Relaxed structures: I4/mmm Ba2PbO4(112) on P63mc InN(0001)A

2 cells of Ba2PbO4(112) on 8 of InN(0001)A, with [11-1] along [11-20]; the film is strained by +0.6% and −2.9% in the plane and +1.2% along its normal. The learned potential PET-MAD placed the film on the substrate, for up to three pairs of terminations. DFT then relaxed up to 6 Å on each side of the interface, with the rest of the substrate held and the rest of the film rigid, and the same atoms of each slab alone.

The interface (28 Ba, 64 In, 64 N, 56 O and 14 Pb atoms), relaxed in r2SCAN+rVV10:
226
Lattice="7.0808 0 0 0 12.2644 0 0 0 56" pbc="T T F"
N 3.545 2.076 7.133
N 1.802 5.083 7.14
N 5.282 5.09 7.137
N 0.004 8.209 7.133
N 1.742 11.222 7.137
N 5.343 11.216 7.14
In 3.544 4.084 7.716
In 0.004 10.216 7.716
In 1.969 0.907 7.754
In 5.117 0.903 7.751
In 7.08 4.304 7.752
In 1.576 7.035 7.751
In 5.509 7.039 7.754
In 3.539 10.436 7.752
N 1.759 1.03 9.91
N 5.324 1.029 9.907
N 0 4.071 9.909
N 3.54 4.085 9.937
N 1.783 7.161 9.907
N 5.299 7.162 9.91
N 0 10.217 9.937
N 3.54 10.203 9.909
In 0 2.042 10.607
In 3.541 2.064 10.59
In 1.789 5.098 10.588
In 5.292 5.098 10.588
In 0.001 8.197 10.59
In 3.541 8.174 10.607
In 1.752 11.23 10.588
In 5.33 11.23 10.588
N 0 2.044 12.756
N 3.54 2.044 12.756
N 1.77 5.11 12.756
N 5.311 5.11 12.756
N 0 8.176 12.756
N 3.54 8.176 12.756
N 1.77 11.242 12.756
N 5.311 11.242 12.756
In 1.77 1.022 13.45
In 5.311 1.022 13.45
In 0 4.088 13.45
In 3.54 4.088 13.45
In 1.77 7.154 13.45
In 5.311 7.154 13.45
In 0 10.22 13.45
In 3.54 10.22 13.45
N 1.77 1.022 15.618
N 5.311 1.022 15.618
N 0 4.088 15.618
N 3.54 4.088 15.618
N 1.77 7.154 15.618
N 5.311 7.154 15.618
N 0 10.22 15.618
N 3.54 10.22 15.618
In 0 2.044 16.312
In 3.54 2.044 16.312
In 1.77 5.11 16.312
In 5.311 5.11 16.312
In 0 8.176 16.312
In 3.54 8.176 16.312
In 1.77 11.242 16.312
In 5.311 11.242 16.312
N 0 2.044 18.479
N 3.54 2.044 18.479
N 1.77 5.11 18.479
N 5.311 5.11 18.479
N 0 8.176 18.479
N 3.54 8.176 18.479
N 1.77 11.242 18.479
N 5.311 11.242 18.479
In 1.77 1.022 19.173
In 5.311 1.022 19.173
In 0 4.088 19.173
In 3.54 4.088 19.173
In 1.77 7.154 19.173
In 5.311 7.154 19.173
In 0 10.22 19.173
In 3.54 10.22 19.173
N 1.77 1.022 21.341
N 5.311 1.022 21.341
N 0 4.088 21.341
N 3.54 4.088 21.341
N 1.77 7.154 21.341
N 5.311 7.154 21.341
N 0 10.22 21.341
N 3.54 10.22 21.341
In 0 2.044 22.035
In 3.54 2.044 22.035
In 1.77 5.11 22.035
In 5.311 5.11 22.035
In 0 8.176 22.035
In 3.54 8.176 22.035
In 1.77 11.242 22.035
In 5.311 11.242 22.035
N 3.555 2.018 24.216
N 7.054 2.018 24.209
N 1.777 5.081 24.162
N 5.331 5.167 24.234
N 3.573 8.167 24.199
N 7.066 8.19 24.202
N 5.324 11.215 24.19
N 1.743 11.299 24.198
In 0.013 4.067 24.843
In 3.556 4.084 24.826
In 1.77 7.142 24.791
In 3.509 10.238 24.813
In 5.308 0.962 24.944
In 0.019 10.224 24.92
In 1.76 1.066 24.962
In 5.331 7.204 25.007
N 1.784 7.088 26.882
N 3.424 10.251 26.924
N 0.049 4.055 26.992
N 3.572 4.114 26.969
N 5.292 0.816 27.128
N 0.064 10.208 27.093
N 1.752 1.177 27.172
N 5.353 7.244 27.356
In 5.377 5.072 27.565
In 1.793 5.116 27.663
In 3.393 8.29 27.733
In 5.258 10.955 27.749
In 3.652 2.13 27.763
In 1.773 11.353 27.774
In 6.944 2.077 27.866
In 0.256 8.22 27.904
N 5.314 2.752 29.383
N 1.959 8.266 29.397
O 5.29 4.13 29.6
O 1.908 5.336 29.707
O 4.814 10.154 29.654
O 2.006 11.702 29.807
Ba 4.266 6.469 30.428
Ba 4.542 0.323 30.556
Pb 2.262 3.372 30.757
Pb 2.399 9.752 30.839
Ba 0.944 6.552 31.807
Ba 0.962 0.381 32.038
O 0.681 3.376 32.189
O 3.245 4.89 32.221
O 3.255 8.037 32.246
O 0.733 9.738 32.174
O 3.342 11.005 32.328
O 3.274 1.814 32.378
O 5.72 6.501 32.822
O 5.779 0.322 33.006
Ba 5.449 3.432 32.965
Ba 5.507 9.54 33.005
Pb 3.785 6.479 33.735
Pb 3.808 0.343 33.832
Ba 2.077 3.444 34.478
O 1.806 6.449 34.509
Ba 2.092 9.545 34.513
O 1.831 0.234 34.627
O 4.341 1.864 35.238
O 4.405 4.963 35.155
O 4.368 7.971 35.193
O 4.405 11.071 35.194
O 6.929 3.361 35.684
O 6.929 9.494 35.684
Ba 6.701 0.361 35.8
Ba 6.701 6.493 35.8
Pb 5.005 3.401 36.585
Pb 5.005 9.533 36.585
Ba 3.31 0.31 37.377
Ba 3.31 6.442 37.377
O 3.079 3.441 37.482
O 3.079 9.573 37.482
O 5.627 1.87 37.985
O 5.622 4.935 37.987
O 5.627 8.002 37.985
O 5.622 11.067 37.987
O 1.086 0.295 38.487
O 1.086 6.428 38.487
Ba 0.858 3.427 38.603
Ba 0.858 9.559 38.603
Pb 6.243 0.335 39.389
Pb 6.243 6.467 39.389
Ba 4.548 3.376 40.18
Ba 4.548 9.509 40.18
O 4.316 0.375 40.285
O 4.316 6.507 40.285
O 6.859 1.869 40.79
O 6.864 4.936 40.788
O 6.859 8.001 40.79
O 6.864 11.068 40.788
O 2.324 3.361 41.29
O 2.324 9.494 41.29
Ba 2.096 0.361 41.406
Ba 2.096 6.493 41.406
Pb 0.4 3.401 42.192
Pb 0.4 9.533 42.192
Ba 5.785 0.31 42.983
Ba 5.785 6.442 42.983
O 5.554 3.441 43.088
O 5.554 9.573 43.088
O 1.021 1.87 43.592
O 1.016 4.935 43.593
O 1.021 8.002 43.592
O 1.016 11.067 43.593
O 3.591 0.349 44.116
O 3.591 6.482 44.116
Ba 3.315 3.379 44.199
Ba 3.315 9.511 44.199
Pb 1.643 0.33 45.005
Pb 1.643 6.462 45.005
Ba 0 3.377 45.879
Ba 0 9.509 45.879
O 6.816 0.305 45.955
O 6.816 6.438 45.955
O 2.238 4.792 46.278
O 2.238 10.924 46.278
O 2.254 1.811 46.469
O 2.254 7.943 46.469
Ba 4.496 0.467 46.803
Ba 4.496 6.599 46.803
O 4.813 3.24 47.037
O 4.813 9.372 47.037
Pb 3.013 3.689 47.976
Pb 3.013 9.821 47.976
Ba 1.087 0.518 48.519
Ba 1.087 6.651 48.519
O 1.248 3.069 48.793
O 3.315 5.604 48.837
O 1.248 9.201 48.793
O 3.315 11.736 48.837

The strained slab of I4/mmm Ba2PbO4(112) alone (28 Ba, 56 O and 14 Pb atoms), relaxed in r2SCAN+rVV10:
98
Lattice="7.0808 0 0 0 12.2644 0 0 0 32" pbc="T T F"
O 2.125 5.571 6.56
O 2.109 11.701 6.564
O 4.24 3.078 6.658
O 4.238 9.229 6.664
Ba 4.341 0.498 6.887
Ba 4.346 6.647 6.888
Pb 2.459 3.68 7.447
Pb 2.448 9.812 7.451
O 0.658 3.243 8.394
O 0.651 9.361 8.392
Ba 0.946 0.474 8.586
Ba 0.948 6.595 8.586
O 3.18 1.822 8.948
O 3.179 7.954 8.947
O 3.216 4.809 9.12
O 3.203 10.943 9.123
O 5.699 0.298 9.424
O 5.702 6.439 9.426
Ba 5.447 3.388 9.509
Ba 5.444 9.523 9.509
Pb 3.799 0.336 10.39
Pb 3.801 6.468 10.389
Ba 2.131 3.384 11.184
Ba 2.13 9.514 11.184
O 1.851 0.338 11.282
O 1.851 6.465 11.278
O 4.412 1.879 11.781
O 4.439 4.965 11.811
O 4.409 8.011 11.782
O 4.437 11.096 11.811
O 6.956 3.361 12.295
O 6.956 9.493 12.295
Ba 6.729 0.36 12.412
Ba 6.729 6.492 12.412
Pb 5.033 3.401 13.197
Pb 5.033 9.533 13.197
Ba 3.337 0.31 13.988
Ba 3.337 6.442 13.988
O 3.106 3.44 14.093
O 3.106 9.572 14.093
O 5.654 1.869 14.597
O 5.649 4.934 14.598
O 5.654 8.002 14.597
O 5.649 11.066 14.598
O 1.113 0.295 15.098
O 1.113 6.427 15.098
Ba 0.885 3.426 15.215
Ba 0.885 9.558 15.215
Pb 6.27 0.335 16
Pb 6.27 6.467 16
Ba 4.575 3.376 16.791
Ba 4.575 9.508 16.791
O 4.344 0.374 16.896
O 4.344 6.507 16.896
O 6.887 1.868 17.401
O 6.892 4.936 17.4
O 6.887 8 17.401
O 6.892 11.068 17.4
O 2.351 3.361 17.901
O 2.351 9.493 17.901
Ba 2.123 0.36 18.018
Ba 2.123 6.492 18.018
Pb 0.427 3.401 18.803
Pb 0.427 9.533 18.803
Ba 5.813 0.31 19.595
Ba 5.813 6.442 19.595
O 5.581 3.44 19.7
O 5.581 9.572 19.7
O 1.048 1.869 20.203
O 1.043 4.934 20.204
O 1.048 8.002 20.203
O 1.043 11.066 20.204
O 3.618 0.349 20.728
O 3.618 6.481 20.728
Ba 3.343 3.379 20.811
Ba 3.343 9.511 20.811
Pb 1.67 0.33 21.616
Pb 1.67 6.462 21.616
Ba 0.027 3.377 22.491
Ba 0.027 9.509 22.491
O 6.844 0.305 22.566
O 6.844 6.437 22.566
O 2.265 4.792 22.889
O 2.265 10.924 22.889
O 2.281 1.81 23.081
O 2.281 7.943 23.081
Ba 4.523 0.467 23.414
Ba 4.523 6.599 23.414
O 4.84 3.24 23.649
O 4.84 9.372 23.649
Pb 3.041 3.688 24.587
Pb 3.041 9.82 24.587
Ba 1.114 0.518 25.131
Ba 1.114 6.65 25.131
O 1.276 3.068 25.404
O 3.342 5.604 25.449
O 1.276 9.2 25.404
O 3.342 11.736 25.449

The interface (28 Ba, 64 In, 64 N, 56 O and 14 Pb atoms), relaxed in r2SCAN+rVV10:
226
Lattice="7.0808 0 0 0 12.2644 0 0 0 57.6" pbc="T T F"
In 5.3 1.017 6.965
In 1.76 7.149 6.965
N 5.31 1.019 9.156
N 1.769 7.151 9.156
N 1.77 1.018 9.37
N 3.542 4.084 9.37
N 7.08 4.084 9.365
N 5.31 7.15 9.37
N 0.002 10.217 9.37
N 3.539 10.216 9.365
In 0.01 2.048 9.832
In 3.529 2.047 9.836
In 1.77 5.094 9.834
In 5.311 5.106 9.778
In 3.55 8.18 9.832
In 7.07 8.179 9.836
In 1.771 11.238 9.778
In 5.311 11.226 9.834
N 3.55 2.038 12.036
N 7.071 2.038 12.033
N 1.77 5.12 12.035
N 5.31 5.11 12.02
N 0.009 8.171 12.036
N 3.531 8.17 12.033
N 1.77 11.242 12.02
N 5.311 11.252 12.035
In 1.77 1.017 12.653
In 5.311 1.021 12.684
In 3.545 4.089 12.653
In 7.077 4.089 12.653
In 5.311 7.149 12.653
In 1.771 7.153 12.684
In 0.004 10.221 12.653
In 3.537 10.221 12.653
N 1.77 1.022 14.842
N 5.311 1.022 14.842
N 0 4.088 14.842
N 3.54 4.088 14.842
N 1.77 7.154 14.842
N 5.311 7.154 14.842
N 0 10.22 14.842
N 3.54 10.22 14.842
In 0 2.044 15.536
In 3.54 2.044 15.536
In 1.77 5.11 15.536
In 5.311 5.11 15.536
In 0 8.176 15.536
In 3.54 8.176 15.536
In 1.77 11.242 15.536
In 5.311 11.242 15.536
N 0 2.044 17.703
N 3.54 2.044 17.703
N 1.77 5.11 17.703
N 5.311 5.11 17.703
N 0 8.176 17.703
N 3.54 8.176 17.703
N 1.77 11.242 17.703
N 5.311 11.242 17.703
In 1.77 1.022 18.397
In 5.311 1.022 18.397
In 0 4.088 18.397
In 3.54 4.088 18.397
In 1.77 7.154 18.397
In 5.311 7.154 18.397
In 0 10.22 18.397
In 3.54 10.22 18.397
N 1.77 1.022 20.565
N 5.311 1.022 20.565
N 0 4.088 20.565
N 3.54 4.088 20.565
N 1.77 7.154 20.565
N 5.311 7.154 20.565
N 0 10.22 20.565
N 3.54 10.22 20.565
In 0 2.044 21.259
In 3.54 2.044 21.259
In 1.77 5.11 21.259
In 5.311 5.11 21.259
In 0 8.176 21.259
In 3.54 8.176 21.259
In 1.77 11.242 21.259
In 5.311 11.242 21.259
N 0 2.044 23.426
N 3.54 2.044 23.426
N 1.77 5.11 23.426
N 5.311 5.11 23.426
N 0 8.176 23.426
N 3.54 8.176 23.426
N 1.77 11.242 23.426
N 5.311 11.242 23.426
In 1.77 1.022 24.12
In 5.311 1.022 24.12
In 0 4.088 24.12
In 3.54 4.088 24.12
In 1.77 7.154 24.12
In 5.311 7.154 24.12
In 0 10.22 24.12
In 3.54 10.22 24.12
N 1.724 1.043 26.288
N 5.29 1.005 26.267
N 3.536 4.048 26.288
N 0.014 4.099 26.27
N 1.822 7.122 26.252
N 5.306 7.158 26.301
N 0.021 10.229 26.287
N 3.551 10.264 26.304
In 5.307 5.078 26.893
In 0.066 8.161 26.888
In 3.53 1.992 27.022
In 7.017 2.06 27.012
In 1.783 5.101 27.018
In 3.517 8.216 26.972
In 1.771 11.283 26.991
In 5.347 11.266 27.055
N 0.159 8.056 29.017
N 6.891 2.124 29.137
N 1.813 5.017 29.147
N 5.303 5.125 29.109
N 3.622 8.267 29.135
N 3.462 1.959 29.163
N 5.437 11.225 29.212
N 1.766 11.31 29.207
In 5.396 7.213 29.356
In 3.584 3.999 29.679
In 0.063 10.067 29.686
In 3.608 10.306 29.747
In 1.589 1.157 29.756
In 7.079 4.135 29.782
Ba 1.996 7.079 30.679
Ba 5.159 1.026 30.814
O 0.598 9.177 31.574
O 1.116 1.844 31.768
O 3.768 3.913 31.846
O 3.633 10.648 31.845
O 0.178 4.866 31.898
Pb 1.822 3.748 32.576
Pb 1.812 10.336 32.83
Ba 0.138 7.278 33.636
Ba 0.201 0.875 33.968
O 2.493 8.705 34.019
O 0.043 10.527 34.044
O 2.219 5.538 34.088
O 2.549 11.743 34.303
O 2.092 2.772 34.428
Ba 4.609 4.199 34.537
O 5.014 1.472 34.737
Ba 4.733 10.217 34.726
O 5.07 7 34.806
Pb 3.047 7.155 35.423
Pb 3.098 1.129 35.542
O 1.091 7.263 36.299
Ba 1.397 10.261 36.408
O 1.172 1.002 36.517
Ba 1.389 4.22 36.5
O 3.683 8.72 36.889
O 3.753 11.849 36.924
O 3.614 2.641 36.982
O 3.582 5.697 36.964
O 6.197 4.199 37.436
O 6.197 10.331 37.436
Ba 5.968 1.067 37.553
Ba 5.968 7.2 37.553
Pb 4.273 4.159 38.338
Pb 4.273 10.291 38.338
Ba 2.577 1.118 39.129
Ba 2.577 7.25 39.129
O 2.346 4.12 39.234
O 2.346 10.252 39.234
O 4.889 2.626 39.739
O 4.894 5.691 39.738
O 4.889 8.758 39.739
O 4.894 11.823 39.738
O 0.353 1.133 40.239
O 0.353 7.265 40.239
Ba 0.125 4.134 40.356
Ba 0.125 10.266 40.356
Pb 5.51 1.093 41.141
Pb 5.51 7.225 41.141
Ba 3.815 4.184 41.933
Ba 3.815 10.316 41.933
O 3.584 1.053 42.038
O 3.584 7.186 42.038
O 6.132 2.624 42.541
O 6.127 5.692 42.542
O 6.132 8.757 42.541
O 6.127 11.824 42.542
O 1.591 4.199 43.042
O 1.591 10.331 43.042
Ba 1.363 1.067 43.159
Ba 1.363 7.2 43.159
Pb 6.748 4.159 43.944
Pb 6.748 10.291 43.944
Ba 5.053 1.118 44.736
Ba 5.053 7.25 44.736
O 4.821 4.12 44.841
O 4.821 10.252 44.841
O 0.283 2.626 45.346
O 0.289 5.691 45.344
O 0.283 8.758 45.346
O 0.289 11.823 45.344
O 2.858 1.079 45.869
O 2.858 7.211 45.869
Ba 2.583 4.181 45.952
Ba 2.583 10.313 45.952
Pb 0.91 1.098 46.757
Pb 0.91 7.23 46.757
Ba 6.348 4.183 47.632
Ba 6.348 10.316 47.632
O 6.084 1.123 47.707
O 6.084 7.255 47.707
O 1.505 2.768 48.03
O 1.505 8.901 48.03
O 1.521 5.749 48.222
O 1.521 11.882 48.222
Ba 3.763 0.961 48.555
Ba 3.763 7.093 48.555
O 4.08 4.32 48.79
O 4.08 10.453 48.79
Pb 2.281 3.872 49.728
Pb 2.281 10.004 49.728
Ba 0.354 0.91 50.272
Ba 0.354 7.042 50.272
O 0.515 4.492 50.545
O 0.515 10.624 50.545
O 2.582 1.956 50.59
O 2.582 8.088 50.59
